Relaxed point defects in K2CuAs (Cmcm)

Each is one defect in a periodic cell, named by the atoms that it adds and removes. Nearby atoms may have rearranged, and its site needn't be the most stable one. Unless it was free, the lattice is the bulk crystal's, which may come from another functional.

Ni in place of one Cu atom (As12Cu11K24Ni, charge +1, atomic moments summing to 1.6 μB), relaxed in r2SCAN:
48
Lattice="10.0277 0 0 0 0 11.7001 5.0138 -11.347 0" pbc="T T T"
Cu 10.031 -7.566 0.016
Ni 0.005 0 0.001
As 5.026 -9.548 1.385
K 8.368 -10.25 1.455
K 11.702 -10.25 1.458
K 3.317 -6.422 1.471
K 6.72 -6.432 1.469
As 10.034 -5.741 1.451
K 1.735 -2.744 1.482
K 8.299 -2.746 1.49
As 5.022 -1.979 1.457
Cu 10.03 -0.083 2.747
Cu 10.04 -7.563 2.893
Cu 5.016 -3.787 2.923
As 10.025 -1.75 4.345
As 10.031 -9.357 4.372
K 6.717 -8.687 4.4
K 13.35 -8.684 4.393
As 5.012 -5.597 4.387
K 8.34 -4.904 4.391
K 11.718 -4.896 4.392
K 3.35 -1.119 4.391
K 6.679 -1.119 4.391
Cu 10.035 -7.554 5.844
Cu 5.018 -11.345 5.854
Cu 5.014 -3.79 5.855
K 8.374 -10.227 7.308
K 11.703 -10.227 7.309
K 3.332 -6.45 7.307
K 6.709 -6.44 7.308
As 10.037 -5.746 7.311
K 1.702 -2.664 7.307
K 8.333 -2.659 7.299
As 5.021 -1.988 7.328
As 5.027 -9.591 7.357
Cu 10.034 -7.557 8.773
Cu 5.012 -3.782 8.807
Cu 5.017 -11.264 8.947
As 10.029 -9.363 10.241
K 6.751 -8.6 10.211
K 13.316 -8.603 10.219
As 5.015 -5.604 10.249
K 8.329 -4.914 10.231
K 11.732 -4.925 10.229
K 3.347 -1.095 10.241
K 6.683 -1.095 10.245
As 10.024 -1.796 10.314
Cu 5.018 -3.778 11.684

Ni in place of one Cu atom (As12Cu11K24Ni, charge +3, atomic moments summing to 1.6 μB), relaxed in r2SCAN:
48
Lattice="10.0277 0 0 0 0 11.7001 5.0138 -11.347 0" pbc="T T T"
Cu 10.019 -7.568 0.013
Ni 0.002 0 0.001
As 5.024 -9.542 1.378
K 8.353 -10.259 1.452
K 11.713 -10.257 1.458
K 6.723 -6.453 1.484
K 3.333 -6.446 1.476
As 10.056 -5.777 1.452
K 1.72 -2.731 1.481
K 8.318 -2.741 1.482
As 5.029 -2.008 1.465
Cu 10.039 -0.082 2.727
Cu 10.024 -7.568 2.899
Cu 5.021 -3.789 2.929
As 10.016 -1.737 4.336
As 10.019 -9.342 4.369
K 6.696 -8.717 4.395
K 13.364 -8.713 4.39
As 5.005 -5.564 4.397
K 8.346 -4.88 4.393
K 11.714 -4.876 4.396
K 3.334 -1.11 4.391
K 6.681 -1.114 4.396
Cu 10.035 -7.555 5.827
Cu 0.004 0.001 5.85
Cu 5.017 -3.788 5.873
K 8.369 -10.232 7.302
K 11.715 -10.234 7.307
K 3.34 -6.47 7.305
K 6.707 -6.466 7.306
As 10.049 -5.778 7.302
K 1.684 -2.632 7.31
K 8.354 -2.629 7.306
As 5.03 -2.002 7.332
As 5.032 -9.609 7.364
Cu 10.03 -7.555 8.767
Cu 5.027 -3.777 8.8
Cu 5.011 -11.265 8.97
As 10.02 -9.334 10.233
K 6.729 -8.607 10.217
K 13.329 -8.613 10.221
As 4.997 -5.568 10.248
K 8.331 -4.894 10.216
K 11.72 -4.9 10.223
K 3.335 -1.088 10.242
K 6.697 -1.088 10.248
As 10.025 -1.804 10.322
Cu 5.029 -3.775 11.687

Ni in place of one Cu atom (As12Cu11K24Ni, atomic moments summing to 0.9 μB), relaxed in r2SCAN:
48
Lattice="10.0277 0 0 0 0 11.7001 5.0138 -11.347 0" pbc="T T T"
Cu 10.032 -7.567 0.017
Ni 0.005 0 0
K 8.345 -10.246 1.464
K 11.727 -10.248 1.463
As 5.025 -9.555 1.451
K 3.332 -6.448 1.459
K 6.712 -6.446 1.46
As 10.038 -5.749 1.463
K 1.683 -2.656 1.468
K 8.35 -2.656 1.468
As 5.021 -1.979 1.457
Cu 10.03 -7.567 2.913
Cu 5.019 -3.777 2.931
Cu 10.028 -0.016 2.918
As 10.029 -9.374 4.376
K 6.706 -8.674 4.385
K 13.357 -8.673 4.385
As 5.015 -5.583 4.394
K 8.342 -4.887 4.385
K 11.719 -4.888 4.383
As 10.025 -1.814 4.4
K 3.322 -1.11 4.391
K 6.708 -1.112 4.39
Cu 10.031 -7.567 5.838
Cu 5.018 -11.346 5.85
Cu 5.018 -3.777 5.861
K 8.342 -10.234 7.309
K 11.728 -10.235 7.309
As 5.025 -9.531 7.3
K 3.33 -6.458 7.316
K 6.707 -6.459 7.315
As 10.035 -5.761 7.305
K 1.694 -2.674 7.314
K 8.345 -2.672 7.315
As 5.022 -1.97 7.324
Cu 5.022 -11.33 8.78
Cu 10.03 -7.567 8.767
Cu 5.019 -3.778 8.787
As 10.029 -9.364 10.242
K 6.699 -8.69 10.232
K 13.368 -8.691 10.231
As 5.012 -5.596 10.237
K 8.339 -4.9 10.239
K 11.719 -4.898 10.24
As 10.027 -1.791 10.248
K 3.322 -1.099 10.238
K 6.708 -1.1 10.236
Cu 5.019 -3.777 11.683

Ni in place of one Cu atom (As24Cu23K48Ni, charge -1), relaxed in r2SCAN:
96
Lattice="10.0277 -7.5647 0 10.0277 7.5647 0 0 0 17.5502" pbc="T T T"
Cu 5.015 -3.781 0.004
Cu 10.03 0.002 0.011
Cu 5.017 3.784 0.004
As 10.034 -5.763 1.45
K 3.279 1.084 1.442
K 16.792 1.082 1.439
K 8.373 4.965 1.439
K 11.689 4.965 1.44
K 8.35 -2.689 1.457
K 11.712 -2.687 1.457
As 5.026 -1.976 1.472
As 15.034 -1.975 1.471
K 6.692 1.125 1.46
K 13.377 1.125 1.46
As 10.032 1.808 1.475
Cu 5.024 -3.784 2.929
Cu 15.037 -3.783 2.928
Cu 0.003 -0.002 2.907
Cu 10.03 0.001 2.934
K 8.353 -4.901 4.365
K 11.708 -4.901 4.366
As 10.031 -1.802 4.403
K 3.308 -1.101 4.373
K 6.704 -1.109 4.382
K 13.355 -1.109 4.381
K 16.752 -1.1 4.373
As 5.02 1.975 4.397
As 15.045 1.974 4.397
K 8.342 2.696 4.372
K 11.721 2.695 4.372
As 10.031 5.75 4.409
Cu 5.015 -3.78 5.857
Cu 0.002 -0.001 5.858
Cu 10.03 0.005 5.863
Cu 5.017 3.784 5.857
As 10.03 -5.751 7.325
K 8.34 -2.685 7.31
K 11.722 -2.683 7.31
As 5.015 -1.969 7.319
As 15.044 -1.969 7.319
K 3.316 1.109 7.309
K 6.711 1.114 7.311
K 13.353 1.113 7.311
K 16.746 1.109 7.308
As 10.03 1.815 7.324
K 8.345 4.896 7.317
K 11.716 4.898 7.317
Cu 5.015 -3.781 8.78
Cu 0.002 0.002 8.79
Cu 10.03 0.001 8.782
Cu 5.016 3.784 8.78
As 10.03 -1.814 10.236
K 6.707 -1.107 10.244
K 13.35 -1.107 10.244
As 5.016 1.972 10.239
As 15.044 1.972 10.239
As 10.03 5.755 10.25
K 8.344 -4.892 10.253
K 11.714 -4.892 10.253
K 3.313 -1.102 10.252
K 16.744 -1.102 10.252
K 8.338 2.689 10.25
K 11.719 2.689 10.25
Cu 10.03 -7.56 11.719
Cu 5.017 -3.78 11.699
Cu 15.041 -3.781 11.698
Cu 10.029 -0.002 11.694
As 10.03 -5.749 13.168
K 8.342 -2.687 13.189
K 11.717 -2.687 13.188
As 5.017 -1.97 13.158
As 15.039 -1.97 13.158
K 3.308 1.107 13.188
K 6.705 1.115 13.175
K 13.356 1.114 13.175
K 16.754 1.107 13.188
As 10.029 1.803 13.154
K 8.352 4.905 13.195
K 11.708 4.906 13.195
Cu 5.007 -3.777 14.626
Cu 10.029 0.002 14.625
Cu 5.023 3.787 14.626
Cu 10.031 -7.551 14.691
K 8.371 -4.954 16.122
K 11.691 -4.954 16.124
As 10.029 -1.799 16.091
K 3.266 -1.077 16.116
K 6.682 -1.119 16.097
K 13.373 -1.119 16.097
K 16.788 -1.078 16.113
As 5.029 1.981 16.085
As 15.034 1.981 16.085
K 8.35 2.689 16.101
K 11.709 2.689 16.102
As 10.028 5.745 16.11
Ni 10.031 -7.558 17.533
